Relaxed structures from a DFT study of Na on In's site in free-standing monolayer InSe

They can include metastable forms and reference structures, such as a clean host or a free molecule. Learned potentials proposed many of the starting structures, and made any amorphous part.

A slab (In71NaSe72, charge -2), relaxed in HSE06:
144
Lattice="24.2335 0 0 -12.1167 20.9868 0 0 0 21" pbc="T T F"
Se -0.001 2.316 7.707
Se 8.062 2.334 7.69
Se 12.116 2.333 7.681
Se 16.169 2.334 7.69
Se -2.019 5.811 7.736
Se 2.016 5.811 7.737
Se 6.052 5.815 7.69
Se 10.095 5.828 7.678
Se 14.136 5.828 7.678
Se 18.179 5.815 7.69
Se -4.039 9.325 7.675
Se -0.001 9.318 7.694
Se 4.036 9.325 7.676
Se 8.078 9.326 7.681
Se 12.115 9.328 7.678
Se 16.152 9.326 7.681
Se -6.06 12.827 7.675
Se -2.022 12.824 7.686
Se 2.019 12.823 7.686
Se 6.057 12.826 7.675
Se 10.106 12.836 7.69
Se 14.125 12.836 7.69
Se -8.094 16.333 7.737
Se -4.048 16.326 7.694
Se -0.001 16.324 7.686
Se 4.045 16.326 7.694
Se 8.091 16.333 7.736
Se -10.112 19.828 7.707
Se -6.076 19.828 7.736
Se -2.023 19.819 7.676
Se 2.02 19.819 7.676
Se 6.073 19.828 7.736
Se 10.109 19.827 7.707
Se 4.004 2.311 7.783
Se 20.227 2.311 7.783
Se 12.115 16.361 7.783
In 10.084 3.491 8.932
In 14.147 3.491 8.932
In -4.035 6.989 8.945
In 4.033 6.989 8.945
In 8.065 6.987 8.931
In 12.115 6.995 8.927
In 16.165 6.987 8.931
In -6.055 10.496 8.925
In -2.021 10.485 8.937
In 2.018 10.485 8.937
In 6.052 10.495 8.925
In 10.097 10.506 8.932
In 14.134 10.506 8.932
In -8.082 13.997 8.945
In -4.047 13.994 8.937
In -0.001 13.99 8.934
In 4.044 13.994 8.937
In 8.079 13.997 8.945
In -2.027 17.492 8.937
In 2.024 17.492 8.937
In -4.048 20.985 8.945
In -0.001 20.98 8.926
In 4.045 20.985 8.945
In -1.942 3.456 9.026
In 1.939 3.456 9.026
In 6.029 3.481 8.969
In 18.202 3.481 8.97
In -0.001 6.982 8.976
In 12.115 14.022 8.97
In -6.071 17.495 8.976
In 6.068 17.495 8.975
In -10.095 17.577 9.026
In 10.092 17.577 9.026
In -8.154 20.938 9.026
In 8.151 20.938 9.026
In 24.231 -0.001 9.368
In 10.086 3.494 11.73
In 14.144 3.494 11.73
In -4.047 7.013 11.738
In 4.044 7.013 11.738
In 8.069 6.988 11.729
In 12.115 6.995 11.724
In 16.162 6.988 11.729
In -6.056 10.495 11.723
In -2.022 10.491 11.737
In 2.02 10.491 11.737
In 6.053 10.495 11.723
In 10.098 10.502 11.729
In 14.133 10.502 11.73
In -8.067 13.976 11.738
In -4.042 13.99 11.737
In -0.001 13.99 11.732
In 4.04 13.99 11.737
In 8.064 13.976 11.738
In -2.022 17.49 11.737
In 2.019 17.49 11.737
In -4.022 20.983 11.738
In -0.001 20.981 11.723
In 4.019 20.983 11.738
In -1.933 3.483 11.839
In 1.931 3.482 11.839
In 6.03 3.481 11.764
In 18.201 3.481 11.764
In -0.002 6.993 11.777
In 12.115 14.022 11.764
In -6.061 17.489 11.776
In 6.058 17.489 11.776
In -10.067 17.571 11.839
In 10.064 17.571 11.839
In -8.135 20.918 11.839
In 8.132 20.917 11.839
Na 24.231 -0.001 12.54
Se 4.035 2.329 13.017
Se 8.088 2.333 12.996
Se 12.115 2.332 12.973
Se 16.143 2.333 12.997
Se 20.196 2.329 13.017
Se 6.064 5.837 12.996
Se 10.1 5.831 12.979
Se 14.131 5.831 12.979
Se 18.167 5.838 12.996
Se -2.059 5.898 13.011
Se 2.056 5.898 13.011
Se -4.05 9.349 12.993
Se 4.048 9.349 12.994
Se 8.077 9.326 12.973
Se 12.115 9.322 12.979
Se 16.154 9.326 12.973
Se -0.001 9.354 13.001
Se -6.045 12.805 12.993
Se -2.018 12.826 12.985
Se 2.015 12.826 12.985
Se 6.043 12.805 12.993
Se 10.092 12.814 12.996
Se 14.139 12.814 12.997
Se -8.038 16.255 13.011
Se -4.016 16.308 13
Se -0.001 16.319 12.985
Se 4.014 16.308 13
Se 8.036 16.255 13.01
Se 12.115 16.326 13.017
Se -5.981 19.819 13.011
Se -1.997 19.818 12.993
Se 1.994 19.817 12.993
Se 5.978 19.818 13.011
Se -0.001 2.664 13.324
Se -9.811 19.654 13.323
Se 9.807 19.654 13.325

A slab (In71NaSe72, charge -1, net moment 1 μB), relaxed in HSE06:
144
Lattice="24.2335 0 0 -12.1167 20.9868 0 0 0 21" pbc="T T F"
In -0.001 0.071 7.395
Se -9.874 19.686 7.884
Se 9.874 19.687 7.888
Se 12.117 9.314 8.044
Se -6.036 12.794 8.04
Se 6.036 12.794 8.042
Se 10.088 12.805 8.025
Se 14.145 12.804 8.025
Se -8.057 16.285 8.029
Se -4.031 16.313 8.048
Se 4.031 16.313 8.05
Se 8.057 16.285 8.031
Se 12.116 16.301 8.002
Se 8.065 2.337 8.075
Se 12.117 2.333 8.063
Se 16.169 2.337 8.077
Se 3.986 2.367 8.141
Se 20.247 2.366 8.143
Se 6.034 5.82 8.109
Se 10.089 5.827 8.062
Se 14.144 5.826 8.063
Se 18.2 5.82 8.11
Se -4.017 9.292 8.093
Se 0 9.268 8.148
Se 4.018 9.293 8.093
Se 8.067 9.311 8.056
Se 16.167 9.311 8.056
Se -2.011 12.799 8.072
Se 2.012 12.799 8.073
Se 0.001 16.311 8.059
Se -6.043 19.835 8.064
Se -2.013 19.819 8.051
Se 2.014 19.819 8.052
Se 6.043 19.835 8.067
Se -1.98 5.761 8.184
Se 1.98 5.761 8.184
Se 0 1.995 9.226
In 10.093 3.495 9.317
In 14.141 3.495 9.318
In 8.071 6.99 9.326
In 12.117 6.99 9.307
In 16.163 6.989 9.327
In -6.048 10.477 9.314
In 6.048 10.477 9.315
In 10.094 10.487 9.294
In 14.139 10.487 9.293
In -8.064 13.969 9.284
In -4.037 13.983 9.304
In 0 13.983 9.321
In 4.037 13.983 9.306
In 8.064 13.969 9.286
In 12.117 13.98 9.269
In 10.102 17.449 9.298
In 14.132 17.45 9.295
In -6.065 17.487 9.291
In -2.021 17.486 9.305
In 2.021 17.486 9.306
In 6.065 17.488 9.294
In -4.031 20.98 9.319
In 0 20.981 9.312
In 4.031 20.98 9.322
In 4.035 0.002 9.353
In 20.199 0.003 9.357
In 6.054 3.485 9.365
In 18.18 3.484 9.367
In -4.014 6.976 9.378
In 4.014 6.976 9.378
In -2.017 10.48 9.356
In 2.017 10.481 9.356
In 0 6.959 9.468
In 2.152 3.545 9.641
In 22.082 3.545 9.642
Na -0.002 0.26 11.809
In 8.084 -0.001 12.114
In 16.149 -0.001 12.117
In 10.095 3.497 12.115
In 14.138 3.497 12.116
In 8.078 6.998 12.123
In 12.117 6.998 12.106
In 16.155 6.998 12.124
In -6.068 10.511 12.111
In 6.068 10.511 12.112
In 10.1 10.503 12.092
In 14.133 10.503 12.091
In -8.081 14 12.079
In -4.046 14.001 12.104
In 0 14.001 12.119
In 4.046 14.001 12.106
In 8.081 14 12.081
In 12.117 14.019 12.067
In -6.067 17.495 12.091
In -2.022 17.495 12.104
In 2.022 17.495 12.105
In 6.067 17.495 12.094
In -10.095 17.57 12.101
In 10.095 17.57 12.104
In 0 20.984 12.11
In 6.039 3.481 12.167
In 18.195 3.48 12.169
In -4.035 7.024 12.181
In 4.036 7.024 12.18
In -2.028 10.514 12.153
In 2.028 10.513 12.153
In -8.127 20.955 12.166
In 8.126 20.955 12.17
In 0 7.009 12.276
In -2.008 3.57 12.437
In 2.009 3.57 12.437
Se 12.117 9.333 13.348
Se 10.105 12.833 13.329
Se 14.129 12.833 13.328
Se -8.08 16.314 13.321
Se -4.041 16.329 13.349
Se 8.08 16.313 13.324
Se 12.117 16.331 13.304
Se -10.127 19.835 13.298
Se 10.127 19.834 13.302
Se 8.098 2.328 13.38
Se 12.117 2.331 13.363
Se 16.135 2.328 13.381
Se 6.073 5.838 13.393
Se 10.104 5.832 13.367
Se 14.129 5.833 13.367
Se 18.16 5.838 13.393
Se 8.088 9.339 13.36
Se 16.145 9.339 13.359
Se -4.065 9.375 13.4
Se 0 9.395 13.429
Se 4.065 9.375 13.4
Se -6.067 12.839 13.355
Se 6.067 12.839 13.356
Se -2.026 12.856 13.378
Se 2.026 12.856 13.379
Se 0 16.334 13.36
Se 4.04 16.329 13.352
Se -6.031 19.813 13.353
Se -2.01 19.818 13.367
Se 2.009 19.818 13.368
Se 6.03 19.813 13.356
Se 4.097 2.295 13.477
Se 20.136 2.296 13.48
Se 0 2.48 13.605
Se -2.064 5.974 13.564
Se 2.064 5.974 13.564

A slab (In71NaSe72, charge +2), relaxed in rev-vdW-DF2:
144
Lattice="24.2958 0 0 -12.1479 21.0408 0 0 0 21" pbc="T T F"
Se 10.051 19.646 7.238
Se 12.299 16.204 7.526
Se 7.965 16.249 7.646
Se -9.788 19.725 7.571
Se 6.028 12.793 7.838
Se 10.121 12.796 7.781
Se 14.233 12.77 7.788
Se -7.991 16.292 7.753
Se 8.112 2.343 7.921
Se 10.131 5.831 7.918
Se 4.023 9.304 7.932
Se 8.088 9.316 7.875
Se 12.167 9.307 7.866
Se 16.243 9.283 7.909
Se -6.008 12.785 7.85
Se -1.997 12.806 7.917
Se 2.005 12.81 7.907
Se -3.999 16.341 7.866
Se 4.017 16.342 7.879
Se 0.018 16.352 7.911
Se -6.028 19.883 7.861
Se -1.987 19.87 7.91
In -12.036 20.85 7.861
Se 12.174 2.336 7.95
Se 16.234 2.332 8.029
Se 4.021 2.395 7.985
Se 6.062 5.839 7.952
Se 14.202 5.818 7.954
Se -4.007 9.269 7.969
Se 0 9.257 8.016
Se 2.075 19.881 7.971
Se 6.078 19.864 8.01
Se -1.978 5.703 8.146
Se 1.991 5.756 8.078
Se 18.278 5.762 8.066
Se 20.334 2.336 8.193
In 10.186 17.274 8.63
In 8.32 20.87 8.858
In 12.191 13.942 9.013
In 14.231 17.381 8.996
In 10.131 10.477 9.132
In 8.084 13.944 9.056
In -8.047 13.967 9.085
In 6.072 17.43 9.13
In -6.033 17.518 9.124
In 4.154 0.034 9.221
In 12.15 0 9.235
Se 0.036 1.995 9.154
In 6.122 3.514 9.248
In 10.13 3.509 9.225
In 8.108 7.005 9.211
In 12.151 7.001 9.207
In -6.046 10.484 9.203
In 2.025 10.493 9.244
In 6.07 10.476 9.179
In 14.197 10.471 9.151
In -4.027 14.005 9.17
In 0.003 14.008 9.207
In 4.034 13.981 9.161
In -2.011 17.524 9.195
In 2.017 17.514 9.219
In -4.016 21.038 9.198
In 16.173 0.019 9.321
In 14.155 3.514 9.275
In -4.014 6.994 9.339
In 4.055 7.003 9.271
In 16.207 6.993 9.261
In -2.011 10.497 9.26
In 18.18 3.478 9.405
In 0.026 6.979 9.403
In 2.289 3.592 9.599
In 22.139 3.58 9.717
Se 9.5 20.238 11.205
In 10.064 17.316 11.428
Na -0.018 0.469 11.708
In 12.143 14.075 11.828
In -10.12 17.626 11.798
In 10.128 10.527 11.941
In 8.103 14.014 11.873
In -8.1 14.051 11.889
In -6.086 17.545 11.932
In 6.056 17.481 11.931
In 8.075 0.007 12.007
In 12.091 0.012 12.043
In 10.106 3.523 12.034
In 8.106 7.03 12.02
In 12.13 7.038 12.017
In 6.097 10.54 11.987
In -6.091 10.564 12.009
In 14.152 10.556 11.959
In -4.059 14.045 11.979
In -0.005 14.039 12.016
In 4.046 14.023 11.97
In -2.042 17.539 12.004
In 1.999 17.529 12.024
In -8.167 21.026 12.037
In 16.057 0.065 12.123
In 6.078 3.513 12.062
In 14.114 3.546 12.086
In -4.055 7.094 12.145
In 4.075 7.063 12.084
In 16.155 7.072 12.068
In -2.031 10.56 12.068
In 2.043 10.552 12.051
In 18.118 3.596 12.215
In 0.023 7.075 12.217
In 2.026 3.588 12.424
In -1.942 3.651 12.523
In 19.954 0.201 12.872
Se 12.041 16.519 12.986
Se -10.291 19.898 13.014
Se -8.172 16.395 13.138
Se 8.209 16.451 13.087
Se 6.117 12.915 13.239
Se 10.145 12.917 13.159
Se 14.131 12.942 13.175
Se 8.105 2.33 13.323
Se 12.114 2.34 13.35
Se 6.1 5.861 13.337
Se 10.123 5.863 13.318
Se 4.094 9.422 13.335
Se 8.123 9.391 13.278
Se 12.14 9.397 13.269
Se 16.162 9.426 13.307
Se -6.115 12.915 13.256
Se -2.042 12.911 13.315
Se 2.043 12.905 13.311
Se -4.087 16.38 13.262
Se -0.015 16.375 13.31
Se 4.069 16.368 13.277
Se -6.102 19.856 13.254
Se -2.063 19.866 13.313
Se 4.125 2.285 13.407
Se 14.142 5.884 13.354
Se 18.18 5.937 13.425
Se -4.086 9.447 13.371
Se 0.011 9.455 13.394
Se 1.953 19.852 13.362
Se 16.12 2.36 13.455
Se 2.091 6.002 13.52
Se 5.858 19.733 13.481
Se -2.061 6.059 13.583
Se 0.024 2.465 13.679
Se 20.149 2.57 13.762

A slab (In71NaSe72, charge +1, net moment 1 μB), relaxed in r2SCAN+rVV10:
144
Lattice="24.0428 0 0 -12.0214 20.8217 0 0 0 21" pbc="T T F"
Se -9.788 19.507 7.608
Se 9.78 19.508 7.608
Se 12.018 2.315 7.746
Se 10.006 5.783 7.745
Se 14.029 5.782 7.746
Se 7.996 9.236 7.737
Se 12.017 9.235 7.72
Se 16.038 9.235 7.737
Se -5.987 12.686 7.72
Se 5.978 12.687 7.72
Se 10.003 12.69 7.7
Se 14.031 12.689 7.699
Se -7.989 16.141 7.731
Se 7.98 16.142 7.729
Se 12.016 16.145 7.654
Se -3.993 16.177 7.742
Se -0.004 16.179 7.739
Se 3.985 16.178 7.743
Se -1.998 19.661 7.737
Se 1.991 19.661 7.737
Se 8.005 2.325 7.765
Se 16.031 2.324 7.766
Se 5.982 5.783 7.801
Se 18.052 5.781 7.802
Se -3.987 9.223 7.777
Se -0.005 9.187 7.846
Se 3.978 9.224 7.776
Se -1.995 12.693 7.756
Se 1.985 12.693 7.756
Se -6.009 19.676 7.82
Se 6.002 19.676 7.819
Se 3.956 2.365 7.868
Se 20.079 2.364 7.869
Se -1.968 5.714 7.899
Se 1.96 5.716 7.897
In 12.017 20.61 7.902
Se -0.003 2.065 8.944
In 8.059 0.015 9.036
In 12.018 0.004 9.023
In 15.977 0.015 9.038
In 10.025 3.481 9.03
In 14.01 3.481 9.031
In 8.014 6.941 9.038
In 12.018 6.935 9.016
In 16.021 6.94 9.039
In 5.997 10.387 9.023
In 10.013 10.384 8.998
In 14.022 10.384 8.999
In 18.036 10.386 9.024
In 7.991 13.811 8.992
In 12.017 13.824 8.969
In 16.043 13.809 8.992
In -4.001 13.853 9.015
In -0.005 13.87 9.032
In 3.992 13.854 9.015
In 10.02 17.193 9.019
In 14.013 17.193 9.018
In -5.997 17.312 9.012
In -1.994 17.346 9.018
In 1.986 17.347 9.018
In 5.989 17.313 9.013
In 4.047 0.054 9.109
In 19.988 0.053 9.111
In 6.046 3.488 9.088
In 17.99 3.487 9.09
In -3.998 6.944 9.098
In 3.99 6.946 9.097
In -2.005 10.399 9.071
In 1.996 10.399 9.071
In -0.004 6.918 9.205
In 2.227 3.595 9.429
In 21.808 3.593 9.43
Na -0.008 0.449 11.526
In 8.055 0.024 11.82
In 12.018 0.009 11.809
In 15.981 0.023 11.821
In 10.026 3.486 11.816
In 14.009 3.486 11.816
In 12.017 6.945 11.803
In 8.021 6.952 11.823
In 16.014 6.951 11.824
In 6.02 10.428 11.808
In 10.02 10.405 11.784
In 14.015 10.404 11.784
In 18.013 10.428 11.808
In -4.012 13.875 11.8
In -0.005 13.89 11.817
In 4.003 13.875 11.8
In 8.014 13.859 11.774
In 12.017 13.877 11.757
In 16.02 13.857 11.774
In -6.005 17.328 11.801
In 5.998 17.33 11.802
In -10.034 17.384 11.804
In -1.996 17.357 11.803
In 1.988 17.358 11.803
In 10.023 17.385 11.805
In 3.968 0.004 11.918
In 20.066 0.003 11.921
In 6.018 3.486 11.879
In 18.017 3.484 11.881
In -4.021 6.994 11.889
In 4.012 6.995 11.888
In -2.018 10.437 11.856
In 2.009 10.437 11.855
In -0.004 6.978 11.998
In -2.001 3.588 12.214
In 1.991 3.589 12.214
Se -10.13 19.706 12.884
Se 10.121 19.706 12.889
Se 10.024 12.724 13.044
Se 14.01 12.724 13.046
Se -8.028 16.178 13.023
Se 8.019 16.178 13.026
Se 12.017 16.178 13.036
Se -5.978 19.655 13.035
Se 5.97 19.654 13.039
Se 8.042 2.32 13.109
Se 12.017 2.315 13.09
Se 15.992 2.319 13.11
Se 6.027 5.809 13.124
Se 10.023 5.793 13.093
Se 14.011 5.793 13.094
Se 18.007 5.808 13.125
Se -4.043 9.319 13.13
Se 4.034 9.319 13.13
Se 8.022 9.271 13.082
Se 12.017 9.259 13.07
Se 16.012 9.27 13.083
Se -6.025 12.742 13.077
Se 6.016 12.742 13.076
Se -2.013 12.76 13.104
Se 2.004 12.76 13.104
Se -4.001 16.193 13.067
Se -0.004 16.205 13.088
Se 3.993 16.194 13.067
Se -1.991 19.661 13.092
Se 1.983 19.661 13.093
Se 4.079 2.301 13.214
Se 19.955 2.299 13.217
Se -0.005 9.34 13.162
Se -2.064 5.968 13.315
Se 2.055 5.969 13.315
Se -0.004 2.497 13.392

A slab (In71NaSe72, charge +1, net moment 1 μB), relaxed in rev-vdW-DF2:
144
Lattice="24.2958 0 0 -12.1479 21.0408 0 0 0 21" pbc="T T F"
Se 12.148 16.321 7.629
Se -9.886 19.716 7.555
Se 9.886 19.716 7.555
Se 12.148 2.343 7.701
Se 8.091 2.353 7.725
Se 16.205 2.353 7.725
Se 10.115 5.846 7.704
Se 14.18 5.846 7.704
Se -4.024 9.322 7.735
Se 4.024 9.322 7.735
Se 8.086 9.334 7.694
Se 12.148 9.334 7.68
Se 16.21 9.334 7.695
Se -6.047 12.823 7.68
Se -2.011 12.829 7.713
Se 2.011 12.829 7.713
Se 6.047 12.823 7.679
Se 10.115 12.826 7.659
Se 14.181 12.826 7.659
Se -8.077 16.321 7.701
Se 8.078 16.321 7.702
Se -4.032 16.352 7.706
Se 0 16.351 7.694
Se 4.032 16.352 7.705
Se -2.017 19.872 7.696
Se 2.017 19.872 7.696
Se 3.995 2.391 7.839
Se 20.3 2.392 7.839
Se 6.05 5.845 7.76
Se 18.246 5.845 7.76
Se 0 9.286 7.803
Se -6.077 19.889 7.781
Se 6.077 19.89 7.78
Se -1.982 5.77 7.867
Se 1.982 5.77 7.867
In 12.148 20.844 7.871
In 12.148 13.974 8.946
In 8.141 0.018 9.008
In 12.148 0.01 8.993
In 16.155 0.018 9.008
In 10.135 3.52 9.002
In 14.161 3.52 9.002
In 8.102 7.016 9.011
In 12.148 7.01 8.988
In 16.194 7.016 9.011
In -2.021 10.51 9.043
In 2.021 10.51 9.043
In 6.066 10.497 8.995
In 10.122 10.496 8.971
In 14.174 10.496 8.971
In 18.23 10.497 8.995
In -4.039 14 8.986
In 0 14.018 9.003
In 4.039 14 8.986
In 8.083 13.96 8.964
In 16.213 13.961 8.964
In 10.137 17.394 9.009
In 14.159 17.394 9.009
In -6.058 17.504 8.987
In -2.009 17.533 8.989
In 2.009 17.533 8.988
In 6.058 17.504 8.986
In 4.08 0.052 9.098
In 20.215 0.052 9.097
Se 0 2.041 9.058
In 6.109 3.526 9.062
In 18.186 3.526 9.062
In -4.036 7.018 9.069
In 4.036 7.018 9.069
In 0 6.994 9.179
In 2.255 3.63 9.428
In 22.041 3.631 9.428
Na 0.001 0.409 11.612
In 8.14 0.025 11.814
In 12.148 0.015 11.8
In 16.156 0.026 11.814
In 10.136 3.525 11.809
In 14.16 3.525 11.809
In 8.109 7.026 11.817
In 12.148 7.02 11.796
In 16.186 7.027 11.818
In -2.035 10.549 11.849
In 2.035 10.549 11.849
In 6.088 10.537 11.8
In 10.129 10.515 11.778
In 14.167 10.515 11.778
In 18.208 10.538 11.8
In -4.049 14.021 11.793
In 0 14.038 11.81
In 4.049 14.021 11.793
In 8.103 14.002 11.768
In 12.148 14.023 11.754
In 16.193 14.003 11.769
In -6.064 17.517 11.799
In -2.01 17.543 11.796
In 2.01 17.543 11.795
In 6.064 17.517 11.799
In -10.134 17.581 11.821
In 10.134 17.58 11.821
In 6.085 3.525 11.875
In 18.21 3.525 11.875
In -4.062 7.071 11.88
In 4.062 7.071 11.88
In -8.146 21.036 11.929
In 8.145 21.037 11.929
In 0 7.06 11.993
In -2.013 3.626 12.241
In 2.013 3.626 12.241
Se -8.104 16.345 13.033
Se 8.104 16.345 13.032
Se -10.208 19.897 12.97
Se 10.208 19.898 12.968
Se 8.131 2.347 13.117
Se 12.148 2.343 13.099
Se 16.164 2.347 13.117
Se 6.095 5.872 13.135
Se 10.133 5.855 13.101
Se 14.163 5.855 13.101
Se 18.201 5.873 13.135
Se -4.081 9.419 13.138
Se 4.081 9.419 13.138
Se 8.111 9.37 13.091
Se 12.148 9.358 13.078
Se 16.185 9.37 13.091
Se -6.083 12.875 13.083
Se -2.028 12.896 13.113
Se 2.028 12.896 13.113
Se 6.083 12.875 13.083
Se 10.134 12.858 13.055
Se 14.162 12.858 13.056
Se 12.148 16.346 13.053
Se -4.036 16.365 13.071
Se 0 16.376 13.098
Se 4.036 16.365 13.071
Se -6.034 19.864 13.051
Se -2.007 19.872 13.098
Se 2.007 19.872 13.098
Se 6.034 19.864 13.051
Se 4.131 2.324 13.232
Se 20.165 2.324 13.232
Se 0 9.445 13.173
Se -2.082 6.042 13.326
Se 2.082 6.042 13.326
Se 0 2.534 13.445

A slab (In71NaSe72), relaxed in r2SCAN+rVV10:
144
Lattice="24.0428 0 0 -12.0214 20.8217 0 0 0 21" pbc="T T F"
Se -9.783 19.514 7.598
Se 9.784 19.515 7.599
Se 12.021 2.312 7.744
Se 10.009 5.779 7.744
Se 14.033 5.779 7.744
Se 8.001 9.235 7.737
Se 12.021 9.238 7.723
Se 16.041 9.235 7.736
Se -5.986 12.692 7.723
Se 5.986 12.693 7.724
Se 10.006 12.7 7.706
Se 14.037 12.7 7.706
Se -7.985 16.154 7.715
Se -4.001 16.186 7.737
Se 0 16.182 7.743
Se 4.002 16.186 7.737
Se 7.985 16.155 7.716
Se 12.021 16.167 7.692
Se -2.002 19.662 7.737
Se 2.002 19.662 7.737
Se 3.956 2.345 7.85
Se 8.002 2.315 7.762
Se 16.041 2.315 7.763
Se 5.985 5.773 7.804
Se 18.058 5.773 7.804
Se -3.983 9.22 7.778
Se 3.983 9.219 7.778
Se -1.993 12.696 7.759
Se 1.994 12.696 7.759
Se -6.012 19.675 7.763
Se 6.012 19.675 7.764
Se 20.086 2.345 7.851
Se -1.962 5.7 7.906
Se 1.961 5.7 7.905
Se 0 9.181 7.851
In 12.022 20.598 7.946
Se -0.001 2.024 9.048
In 10.021 3.47 9.025
In 14.022 3.47 9.025
In 8.015 6.937 9.035
In 12.021 6.933 9.012
In 16.028 6.937 9.035
In 6.003 10.392 9.021
In 10.015 10.394 8.997
In 14.028 10.394 8.997
In 18.04 10.392 9.021
In 7.996 13.839 8.995
In 12.021 13.839 8.977
In 16.048 13.839 8.994
In -4.001 13.87 9.015
In 0 13.873 9.031
In 4.002 13.87 9.015
In 10.005 17.214 9.045
In 14.038 17.213 9.044
In -6.005 17.339 9.019
In -2.001 17.347 9.016
In 2.001 17.347 9.016
In 6.005 17.339 9.02
In -3.99 20.817 9.033
In 0 20.818 9.018
In 3.99 20.817 9.034
In 4.068 0.034 9.123
In 19.975 0.034 9.124
In 6.034 3.466 9.086
In 18.009 3.467 9.086
In -3.992 6.937 9.097
In 3.992 6.936 9.096
In -2.002 10.4 9.071
In 2.002 10.4 9.071
In 0 6.906 9.209
In 2.244 3.564 9.432
In 21.798 3.565 9.432
Na -0.001 0.361 11.657
In 8.026 0.002 11.817
In 12.021 0.001 11.802
In 16.017 0.002 11.817
In 10.022 3.474 11.81
In 14.021 3.474 11.81
In 8.022 6.947 11.819
In 12.021 6.942 11.798
In 16.02 6.947 11.819
In -6.026 10.434 11.805
In 6.026 10.433 11.805
In 10.022 10.413 11.782
In 14.021 10.413 11.782
In -8.017 13.886 11.777
In -4.013 13.891 11.8
In 0 13.894 11.815
In 4.013 13.891 11.801
In 8.017 13.886 11.778
In 12.021 13.89 11.762
In -10.013 17.418 11.83
In -6.013 17.354 11.804
In -2.003 17.357 11.801
In 2.003 17.357 11.801
In 6.014 17.354 11.805
In 10.014 17.418 11.83
In 6.007 3.463 11.877
In 18.036 3.463 11.878
In -4.016 6.991 11.886
In 4.016 6.99 11.886
In -2.015 10.439 11.854
In 2.015 10.439 11.854
In -8.051 20.801 11.918
In 8.051 20.801 11.919
In 0 6.968 12.002
In -2.011 3.573 12.214
In 2.011 3.572 12.213
Se 10.025 12.728 13.043
Se 14.018 12.728 13.043
Se 12.022 16.188 13.031
Se -10.071 19.687 13.006
Se 10.071 19.687 13.008
Se 8.042 2.31 13.102
Se 12.021 2.313 13.08
Se 16 2.31 13.103
Se 6.031 5.8 13.115
Se 10.027 5.787 13.085
Se 14.015 5.788 13.085
Se 18.011 5.8 13.115
Se -4.041 9.318 13.125
Se 4.041 9.318 13.125
Se 8.027 9.268 13.077
Se 12.021 9.259 13.062
Se 16.016 9.268 13.077
Se -6.022 12.743 13.072
Se 6.022 12.743 13.072
Se -2.011 12.762 13.099
Se 2.011 12.762 13.099
Se -8.014 16.182 13.052
Se -4.005 16.201 13.072
Se 0 16.208 13.08
Se 4.005 16.201 13.073
Se 8.014 16.182 13.052
Se -5.975 19.654 13.088
Se -1.992 19.664 13.083
Se 1.992 19.664 13.083
Se 5.974 19.654 13.089
Se 4.085 2.285 13.233
Se 19.957 2.285 13.234
Se 0 9.339 13.157
Se -2.063 5.964 13.312
Se 2.063 5.964 13.312
Se 0 2.52 13.402
